Relaxed crystal structures

ZnWN2 (P63/mmc), relaxed in r2SCANh:
{"group": "P6_3/mmc", "cell": {"a": 2.897, "c": 10.739}, "sites": [["Zn", "2a", 0, 0, 0], ["W", "2d", "1/3", "2/3", 0.75], ["N", "4f", "1/3", "2/3", 0.1296]]}

ZnRe2N4 (P63/mmc), relaxed in r2SCAN:
{"group": "P6_3/mmc", "cell": {"a": 5.616, "c": 11.519}, "sites": [["Zn", "4f", "1/3", "2/3", 0.9779], ["Re", "2b", 0, 0, 0.25], ["Re", "6h", 0.5007, 0.0014, 0.25], ["N", "4f", "1/3", "2/3", 0.1431], ["N", "12k", 0.8304, 0.6608, 0.1413]]}

ZnRe2N4 (Pbcm), relaxed in r2SCAN:
{"group": "Pbcm", "cell": {"a": 5.635, "b": 4.831, "c": 11.188}, "sites": [["Zn", "4c", 0.2608, 0.25, 0], ["Re", "4d", 0.123, 0.3523, 0.25], ["Re", "4d", 0.6244, 0.3452, 0.25], ["N", "8e", 0.1293, 0.0205, 0.1386], ["N", "8e", 0.6245, 0.0077, 0.1377]]}

ZnRe2N4 (Imm2), relaxed in r2SCAN:
{"group": "Imm2", "cell": {"a": 2.841, "b": 12.325, "c": 4.85}, "sites": [["Zn", "2a", 0, 0, 0], ["Re", "4d", 0, 0.2509, 0.3207], ["N", "4d", 0, 0.1486, -0.0094], ["N", "4d", 0, 0.3482, -0.0155]]}
